Relaxed surfaces of LaNb8O14 (Pbam)

Miller indices refer to the conventional cell with roughly a = 9.3 Å, b = 10.4 Å, c = 6.0 Å. A slab's termination, or an adsorbate's site, needn't be the most stable one. Unless it was free, the lattice is the bulk crystal's, which may come from another functional.

A (021) slab (10 La, 80 Nb and 140 O atoms), relaxed in r2SCAN with the first 62 atoms held:
230
Lattice="9.1578 0 0 0 15.7831 0 0 0 37.1203" pbc="T T F"
Nb 5.677 3.302 15.938
Nb 8.06 11.194 15.938
Nb 3.427 1.668 16.155
O 7.02 1.668 16.247
Nb 1.152 9.56 16.155
O 6.717 9.559 16.247
O 0 7.826 16.609
O 4.579 7.826 16.609
O 0 15.717 16.609
O 4.579 15.717 16.609
O 2.441 6.092 16.971
O 2.138 13.983 16.971
Nb 8.006 6.091 17.063
Nb 5.731 13.983 17.063
Nb 1.098 4.458 17.279
Nb 3.481 12.349 17.279
O 6.673 4.573 17.413
O 7.064 12.464 17.413
O 9.12 2.747 17.535
O 4.617 10.638 17.535
O 4.541 2.797 17.593
O 0.038 10.689 17.593
Nb 8.106 1.041 17.893
Nb 5.631 8.932 17.893
O 2.437 1.148 18.017
O 2.142 9.039 18.017
Nb 1.152 7.12 18.257
O 6.717 7.212 18.27
Nb 3.427 15.012 18.257
O 7.02 15.103 18.27
La 4.579 5.561 18.56
La 0 13.453 18.56
O 2.441 3.911 18.85
Nb 8.006 4.002 18.863
O 2.138 11.803 18.85
Nb 5.731 11.894 18.863
O 7.016 2.084 19.103
O 6.721 9.975 19.103
Nb 3.527 2.191 19.227
Nb 1.052 10.082 19.227
O 9.12 0.434 19.528
O 4.617 8.326 19.528
O 4.541 0.484 19.586
O 0.038 8.376 19.586
O 2.485 6.55 19.707
O 2.094 14.442 19.707
Nb 8.06 6.665 19.841
Nb 5.677 14.557 19.841
Nb 1.152 5.031 20.057
O 6.717 5.031 20.149
Nb 3.427 12.923 20.057
O 7.02 12.923 20.149
O 0 3.297 20.511
O 4.579 3.297 20.511
O 0 11.189 20.511
O 4.579 11.189 20.511
O 2.441 1.563 20.873
O 2.138 9.455 20.873
Nb 8.006 1.563 20.965
Nb 5.731 9.455 20.965
Nb 3.481 7.821 21.182
Nb 1.098 15.712 21.182
O 4.791 6.182 7.928
O 8.946 14.074 7.928
O 4.917 0.958 8.933
O 8.82 8.85 8.933
O 8.973 1.081 8.951
O 4.763 8.972 8.951
O 2.21 7.144 9.193
Nb 5.787 7.317 9.184
O 2.369 15.036 9.193
Nb 7.95 15.208 9.184
Nb 3.616 5.69 9.343
Nb 0.963 13.582 9.343
O 4.687 3.904 9.734
O 7.258 5.846 9.722
O 9.05 11.795 9.734
O 6.479 13.737 9.722
Nb 5.482 2.189 10.157
O 2.095 2.357 10.196
Nb 8.254 10.08 10.157
O 2.484 10.249 10.196
Nb 1.083 0.44 10.269
La 0.154 6.977 10.307
Nb 3.496 8.331 10.269
La 4.425 14.868 10.307
O 6.722 0.56 10.641
O 7.015 8.451 10.641
O 1.986 5.021 10.955
Nb 5.841 5.194 10.97
O 2.593 12.913 10.955
Nb 7.896 13.086 10.97
O 6.769 3.259 11.266
O 6.968 11.15 11.266
Nb 1.271 3.264 11.516
Nb 3.307 11.156 11.516
O 4.545 1.647 11.732
O 0.033 9.539 11.732
O 0.107 1.664 11.831
O 4.472 9.556 11.831
O 2.116 7.735 11.897
O 2.463 15.627 11.897
Nb 5.67 7.85 12.009
Nb 8.067 15.741 12.009
Nb 3.407 6.204 12.193
Nb 1.171 14.095 12.193
O 6.954 6.184 12.461
O 6.783 14.076 12.461
O 4.571 4.457 12.687
O 0.008 12.348 12.687
O 9.139 4.27 12.903
O 4.597 12.162 12.903
O 2.221 2.696 13.077
Nb 5.75 2.759 13.143
O 2.358 10.588 13.077
Nb 7.987 10.65 13.143
Nb 3.493 1.037 13.399
Nb 1.086 8.928 13.399
O 7.069 1.228 13.521
O 6.668 9.12 13.521
O 4.516 7.315 13.664
O 9.118 7.256 13.655
O 4.619 15.147 13.655
O 0.063 15.207 13.664
Nb 8.094 5.582 13.903
Nb 5.643 13.474 13.903
O 2.437 5.668 14.112
O 2.142 13.559 14.112
Nb 3.472 3.784 14.364
O 6.995 3.852 14.405
Nb 1.107 11.675 14.364
O 6.742 11.744 14.405
La 9.089 2.342 14.561
La 4.647 10.233 14.561
O 2.162 0.531 14.946
O 2.417 8.423 14.946
Nb 5.747 0.627 14.963
Nb 7.99 8.519 14.963
O 7.038 6.591 15.221
O 6.699 14.483 15.221
Nb 3.538 6.737 15.277
Nb 1.041 14.629 15.277
O 4.545 5.026 15.689
O 9.09 4.96 15.654
O 0.034 12.917 15.689
O 4.647 12.852 15.654
O 2.108 3.198 15.791
O 2.471 11.089 15.791
O 6.677 0.054 21.348
O 7.06 7.945 21.348
O 4.609 6.102 21.419
O 9.127 13.993 21.419
O 9.14 6.113 21.499
O 4.597 14.004 21.499
Nb 5.657 4.433 21.797
Nb 8.08 12.325 21.797
O 2.133 4.502 21.939
O 2.446 12.393 21.939
Nb 1.129 2.573 22.186
O 6.75 2.704 22.195
Nb 3.45 10.465 22.186
O 6.986 10.596 22.195
La 4.56 1.209 22.342
La 0.019 9.101 22.342
O 2.018 7.253 22.674
O 2.561 15.145 22.674
Nb 5.66 7.381 22.766
Nb 8.077 15.273 22.766
O 6.686 5.502 23.029
O 7.05 13.394 23.029
Nb 1.034 5.524 23.103
Nb 3.545 13.416 23.103
O 4.575 3.838 23.421
O 0.004 11.729 23.421
O 0.004 3.85 23.506
O 4.575 11.742 23.506
O 2.534 2.012 23.571
O 2.045 9.904 23.571
Nb 8.068 2.139 23.798
Nb 5.669 10.03 23.798
Nb 1.283 0.417 23.912
Nb 3.296 8.308 23.912
O 6.857 0.435 24.165
O 6.88 8.327 24.165
O 4.439 6.613 24.385
O 0.14 14.505 24.385
O 2.145 4.808 24.733
O 0.083 6.518 24.695
O 2.433 12.7 24.733
O 4.496 14.409 24.695
Nb 5.613 5.005 24.848
Nb 8.124 12.897 24.848
O 4.712 1.579 24.973
O 6.921 3.531 25.016
O 9.025 9.471 24.973
O 6.816 11.422 25.016
Nb 3.491 3.218 25.07
Nb 1.088 11.11 25.07
Nb 8.073 7.79 25.554
Nb 5.664 15.682 25.554
O 2.302 7.791 25.809
O 2.277 15.683 25.809
O 8.562 2.048 25.994
O 5.175 9.939 25.994
Nb 3.288 5.888 26.09
Nb 1.29 13.78 26.09
La 9.043 4.415 26.203
O 7.017 6.157 26.157
La 4.694 12.307 26.203
O 6.72 14.049 26.157
Nb 0.875 0.972 26.605
Nb 5.934 2.786 26.575
Nb 3.704 8.864 26.605
Nb 7.802 10.678 26.575
O 2.058 2.562 26.727
O 2.52 10.454 26.727
O 5.716 0.824 27.198
O 8.021 8.716 27.198
O 4.489 7.182 27.277
O 0.09 15.073 27.277
O 1.946 5.218 27.468
O 2.633 13.11 27.468
Nb 5.609 5.379 27.642
Nb 8.128 13.271 27.642
O 7.07 3.95 27.711
O 6.667 11.841 27.711
Nb 3.307 3.851 27.828
Nb 1.272 11.742 27.828
O 4.507 4.671 29.1
O 0.072 12.562 29.1

A (111) slab (6 La, 48 Nb and 84 O atoms), relaxed in r2SCAN with the first 64 atoms held:
138
Lattice="10.9362 0 0 3.2676 11.4553 0 0 0 29.9633" pbc="T T F"
O 6.978 4.137 12.323
Nb 4.612 0.188 12.428
O 6.482 1.027 12.363
O 8.926 9.833 12.389
O 8.075 7.077 12.49
O 3.634 2.066 12.742
La 4.401 4.893 12.73
O 9.869 4.893 12.73
O 5.168 7.72 12.719
O 10.672 7.812 12.704
O 6.035 10.62 12.73
La 11.503 10.62 12.73
O 9.067 1.974 12.756
O 11.663 2.709 12.971
Nb 4.19 9.598 13.032
O 1.824 5.648 13.138
O 13.256 8.758 13.098
O 14.08 11.408 13.072
Nb 7.316 2.54 13.703
Nb 8.024 5.288 13.721
Nb 8.988 8.253 13.724
Nb 9.954 3.32 14.165
O 6.154 5.755 14.422
O 5.404 3.084 14.491
O 4.561 0.326 14.596
O 7.232 8.699 14.723
Nb 3.648 2.023 14.758
Nb 5.32 7.744 14.783
O 3.57 6.649 14.922
Nb 6.119 10.465 14.854
O 1.965 0.949 15.041
O 7.468 0.903 14.96
O 2.767 3.799 14.982
O 9.003 6.695 15.004
O 9.869 9.527 14.982
Nb 2.683 8.588 15.109
Nb 1.886 5.575 15.205
O 12.506 10.355 15.24
Nb 3.482 11.31 15.181
O 11.91 7.272 15.367
O 10.316 1.843 15.542
O 11.066 4.514 15.473
Nb 6.517 4.279 15.798
Nb 8.446 2.31 16.242
Nb 10.75 10.8 16.24
Nb 9.155 5.058 16.26
O 3.71 1.95 16.825
O 5.658 7.645 16.891
Nb 4.612 9.456 16.931
O 6.482 10.295 16.865
O 4.808 4.889 16.992
La 1.133 2.705 17.233
O 6.601 2.705 17.233
O 1.901 5.532 17.222
O 7.404 5.624 17.207
O 2.767 8.433 17.233
La 8.235 8.433 17.233
O 3.634 11.334 17.244
O 9.067 11.242 17.259
O 8.395 0.521 17.474
Nb 11.859 7.41 17.535
O 9.493 3.461 17.641
O 9.989 6.571 17.601
O 10.812 9.22 17.575
O 10.142 6.429 7.956
O 11.741 9.474 7.972
O 5.989 1.121 8.283
O 1.297 4.283 8.33
O 8.279 9.718 8.279
O 2.321 7.055 8.431
La 8.068 7.462 8.401
Nb 4.171 0.294 8.455
O 5.664 10.762 8.616
O 3.261 2.051 8.656
Nb 11.482 7.465 9.089
Nb 10.596 4.8 9.175
Nb 2.28 5.441 9.538
Nb 12.092 10.392 9.475
O 7.685 2.808 9.753
O 5.995 6.097 9.857
O 8.599 5.378 9.968
O 9.566 8.059 10.03
Nb 6.095 1.3 10.177
Nb 8.542 9.96 10.293
O 10.435 10.854 10.281
Nb 6.936 4.301 10.38
O 6.812 8.753 10.398
O 9.815 0.266 10.487
O 10.631 3.14 10.501
O 5.221 3.248 10.546
Nb 5.89 10.732 10.483
Nb 3.46 2.028 10.556
O 12.264 8.892 10.594
O 4.199 9.304 10.748
Nb 5.172 7.687 10.806
O 1.574 1.038 10.89
O 2.646 3.992 11.039
O 3.49 6.58 11.052
Nb 9.833 6.501 11.306
Nb 10.831 1.576 11.631
Nb 11.725 4.486 11.714
Nb 12.469 7.188 11.771
Nb 4.029 0.323 18.199
Nb 4.796 3.08 18.241
Nb 5.76 6.114 18.311
Nb 6.675 1.064 18.661
O 2.135 0.836 19.026
O 2.935 3.542 18.975
O 7.677 9.978 19.109
O 11.28 4.315 19.18
O 3.884 6.399 19.171
O 4.571 9.62 19.223
Nb 3.547 11.259 19.154
Nb 1.972 5.496 19.268
Nb 2.848 8.212 19.414
Nb 10.237 6.191 19.54
Nb 9.527 3.239 19.599
O 5.708 4.422 19.575
O 12.902 10.133 19.589
O 10.615 1.64 19.686
Nb 11.148 9.043 19.78
O 7.822 2.394 19.913
O 9.124 7.902 19.914
O 10.201 10.94 19.862
Nb 3.273 2.072 20.271
O 6.253 6.907 20.311
Nb 7.323 8.467 20.303
O 9.307 4.748 20.707
Nb 5.933 2.583 20.832
Nb 8.513 11.339 20.806
O 2.269 5.303 21.337
La 4.505 5.634 21.425
Nb 12.336 7.157 21.416
O 3.214 7.861 21.398
O 4.204 3.254 21.634
O 7.224 9.961 21.55
O 11.147 8.678 21.709
O 6.095 1.072 22.062

A (100) slab (4 La, 32 Nb and 56 O atoms), relaxed in r2SCAN with the first 54 atoms held:
92
Lattice="5.9779 0 0 0 10.3036 0 0 0 34.347" pbc="T T F"
O 1.439 0.858 12.443
O 4.539 0.858 12.443
O 2.989 3.293 12.447
O 0 8.789 12.399
O 1.439 6.009 12.746
O 4.539 6.009 12.746
O 2.989 8.444 12.742
O 0 3.638 12.79
Nb 1.379 9.515 13.732
Nb 4.599 9.515 13.732
Nb 0 1.691 13.786
Nb 2.989 6.847 13.832
O 1.462 7.689 14.846
O 4.515 7.689 14.846
O 2.989 0 14.884
O 1.462 2.614 14.922
O 4.515 2.614 14.922
La 0 5.152 14.884
O 2.989 5.152 14.884
Nb 2.989 3.457 15.936
Nb 1.379 0.788 16.036
Nb 4.599 0.788 16.036
Nb 0 8.613 15.982
O 2.989 1.859 17.026
O 1.439 4.294 17.022
O 4.539 4.294 17.022
O 0 6.666 16.978
O 2.989 7.011 17.321
O 1.439 9.446 17.325
O 4.539 9.446 17.325
O 0 1.514 17.369
Nb 1.379 5.94 18.311
Nb 4.599 5.94 18.311
Nb 0 3.461 18.365
Nb 2.989 8.608 18.411
O 1.462 7.766 19.425
O 4.515 7.766 19.425
La 0 0 19.463
O 2.989 0 19.463
O 1.462 2.538 19.501
O 4.515 2.538 19.501
O 2.989 5.152 19.463
Nb 2.989 1.695 20.515
Nb 1.379 4.364 20.615
Nb 4.599 4.364 20.615
Nb 0 6.843 20.561
O 1.439 0.858 21.601
O 4.539 0.858 21.601
O 2.989 3.293 21.605
O 0 8.789 21.557
O 0 3.638 21.948
O 1.439 6.009 21.904
O 4.539 6.009 21.904
O 2.989 8.444 21.9
O 1.429 4.332 7.991
O 4.549 4.332 7.991
O 0 6.907 8.016
O 2.989 7.371 8.276
Nb 0 3.546 9.044
Nb 1.367 5.943 8.995
Nb 4.611 5.943 8.995
Nb 2.989 8.481 9.78
O 2.989 0.067 9.998
O 1.422 2.469 10.289
O 4.556 2.469 10.289
O 2.989 5.266 10.344
O 1.354 7.881 10.384
O 4.624 7.881 10.384
La 0 0.234 10.659
Nb 2.989 1.789 11.306
Nb 1.377 4.377 11.409
Nb 4.601 4.377 11.409
Nb 0 6.787 11.468
Nb 0 1.635 22.879
Nb 1.377 9.528 22.938
Nb 4.601 9.528 22.938
Nb 2.989 6.941 23.041
La 0 5.386 23.688
O 2.989 0.114 24.003
O 1.354 2.729 23.963
O 4.624 2.729 23.963
O 1.422 7.621 24.058
O 4.556 7.621 24.058
O 2.989 5.219 24.349
Nb 2.989 3.33 24.567
Nb 0 8.698 25.303
Nb 1.367 0.791 25.352
Nb 4.611 0.791 25.352
O 2.989 2.219 26.071
O 0 1.755 26.331
O 1.429 9.483 26.356
O 4.549 9.483 26.356

A (131) slab (8 La, 64 Nb and 112 O atoms), relaxed in r2SCAN with the first 78 atoms held:
184
Lattice="10.9362 0 0 -1.1334 18.2123 0 0 0 28.0591" pbc="T T F"
O 3.704 17.591 11.832
O 2.577 5.374 11.886
O 7.793 14.42 11.927
O 0.16 0.937 11.977
O 9.933 8.272 11.978
O 1.187 13.135 12.012
Nb 5.384 7.906 12.144
Nb 6.749 0.238 12.252
Nb 2.915 3.304 12.296
Nb 0.753 9.326 12.27
Nb 7.855 12.387 12.306
Nb 3.057 13.897 12.37
O 3.067 1.259 12.579
La 0 5.829 12.614
O 5.468 5.829 12.614
O 2.436 10.4 12.555
O 7.869 10.399 12.648
La -0.567 14.935 12.614
O 4.901 14.935 12.614
O 8.5 1.259 12.672
Nb 8.021 8.355 12.931
Nb 6.746 15.974 12.857
Nb 1.948 17.484 12.921
Nb 10.183 2.332 12.957
Nb 4.187 11.42 12.975
Nb 5.553 3.752 13.083
O 1.003 3.387 13.249
O 8.616 16.736 13.215
O 8.359 6.284 13.341
O -0.16 10.721 13.25
O 2.01 15.451 13.3
O 6.099 12.28 13.395
O 5.915 1.789 13.549
O 3.674 7.847 13.484
Nb 3.623 5.683 13.67
Nb 1.549 11.993 13.677
O 9.302 3.765 14.03
O 0.767 8.292 14.001
O 6.271 8.379 14.034
O 8.736 12.872 14.03
O 0.265 17.364 14.025
O 5.768 17.451 14.058
Nb 4.045 1.848 14.389
Nb 4.986 13.75 14.382
O 1.753 5.742 14.51
O 2.861 17.897 14.575
O 10.246 1.247 14.718
O 0.437 13.463 14.664
O 6.665 4.144 14.81
O 8.855 9.007 14.844
O 4.525 10.292 14.759
O 6.695 15.022 14.809
Nb 2.116 3.778 14.976
Nb 8.422 5.199 15.102
Nb 4.587 8.259 15.139
Nb 2.348 14.323 15.084
Nb 9.45 17.388 15.128
Nb -0.211 9.769 15.202
O 2.2 1.702 15.446
La 7.669 1.702 15.446
O 10.105 6.272 15.387
O 1.634 10.808 15.446
La 7.102 10.808 15.446
O 9.602 15.344 15.411
O 4.602 6.271 15.481
O 4.099 15.343 15.504
Nb 3.479 11.846 15.689
Nb 4.754 4.227 15.763
Nb 0.919 7.292 15.807
Nb 9.617 13.357 15.753
Nb 5.782 16.417 15.789
Nb 1.152 17.837 15.915
O 5.349 12.608 16.047
O 7.509 6.594 16.082
O 9.679 11.323 16.132
O 7.539 17.471 16.081
O 5.092 2.157 16.174
O 2.831 8.152 16.227
O 0.475 15.717 7.936
O 2.464 5.932 8.408
Nb -0.695 14.145 8.446
O 7.923 7.405 8.509
O 4.517 11.882 8.486
O 7.326 16.669 8.452
O 5.164 2.742 8.733
O 8.171 3.534 8.938
Nb 1.65 4.177 9.017
O 8.416 13.798 8.969
O 1.09 0.265 9.146
O 5.681 9.382 9.157
O 4.451 17.434 9.216
O 2.237 12.474 9.326
Nb 6.211 7.453 9.447
Nb 9.917 4.263 9.537
Nb 4.134 13.335 9.527
Nb 6.4 18.041 9.482
Nb 0.044 16.573 9.565
O 8.692 9.955 9.719
Nb 8.704 11.888 9.742
O 5.645 14.575 9.652
O 9.32 0.854 9.813
Nb 6.496 3.426 9.847
O 6.215 5.387 9.798
La 3.488 10.234 9.806
La 4.164 1.049 9.964
Nb 7.418 15.56 10.047
Nb 0.118 1.742 10.073
O 2.056 2.684 10.221
O 0.606 5.435 10.18
Nb 2.497 6.444 10.236
Nb 8.785 7.91 10.174
Nb 0.509 12.456 10.186
O 0.114 14.518 10.225
O 4.187 7.437 10.374
O 3.125 14.85 10.388
O 6.502 1.434 10.557
O 0.743 10.463 10.594
O 6.806 12.043 10.596
O 9.308 16.422 10.587
O 9.119 5.879 10.697
Nb 6.837 9.827 10.775
Nb 4.797 16.167 10.752
O 1.487 7.839 11.116
O 4.094 12.413 11.206
O 1.08 16.923 11.219
O 4.661 3.261 11.282
O 10.128 3.338 11.254
O 9.674 12.499 11.378
Nb 7.283 5.966 11.531
Nb 8.221 17.89 11.556
O 7.179 3.843 11.695
O 5.001 9.868 11.719
O 0.305 3.706 16.237
O 1.529 15.885 16.304
Nb 0.369 1.517 16.505
Nb 9.265 7.862 16.526
O 7.815 13.243 16.73
O 8.468 4.167 16.801
O 2.983 4.233 16.879
O 2.41 13.359 16.867
O 5.362 8.713 16.956
O 4.95 17.789 17.065
Nb 1.732 9.567 17.292
Nb -0.299 15.931 17.303
O 9.497 1.636 17.381
O 8.18 9.31 17.522
O -0.403 13.741 17.463
O 5.711 15.288 17.518
O 3.473 0.081 17.668
O 1.294 6.063 17.708
O 3.558 10.761 17.692
Nb 5.16 1.106 17.844
O 5.626 4.874 17.833
O 6.435 11.186 17.841
O 7.053 2.072 17.86
Nb 1.051 4.07 17.884
La 3.775 6.779 17.911
Nb 6.076 13.274 17.923
La 3.33 15.74 17.933
Nb 8.702 17.826 17.901
Nb 7.586 5.751 18.009
Nb 10.08 10.225 18.021
O 1.469 2.159 18.225
O 9.315 6.696 18.265
O 0.963 11.214 18.382
Nb 2.671 12.236 18.405
O 8.8 15.803 18.381
Nb 8.671 3.261 18.532
Nb 6.493 9.132 18.538
Nb 8.632 13.848 18.45
Nb 1.494 0.063 18.616
Nb 0.167 7.73 18.599
O 2.15 8.324 18.844
O 4.04 13.477 18.948
O 0.902 16.32 18.884
Nb 6.068 3.378 19.028
O 10.5 4.007 19.032
O 6.562 7.238 18.956
O 9.04 11.942 19.102
O 10.719 0.126 19.559
O 10.208 9.11 19.625
Nb 7.195 11.623 19.636
O 5.162 1.632 19.658
O 6.007 9.999 20.125
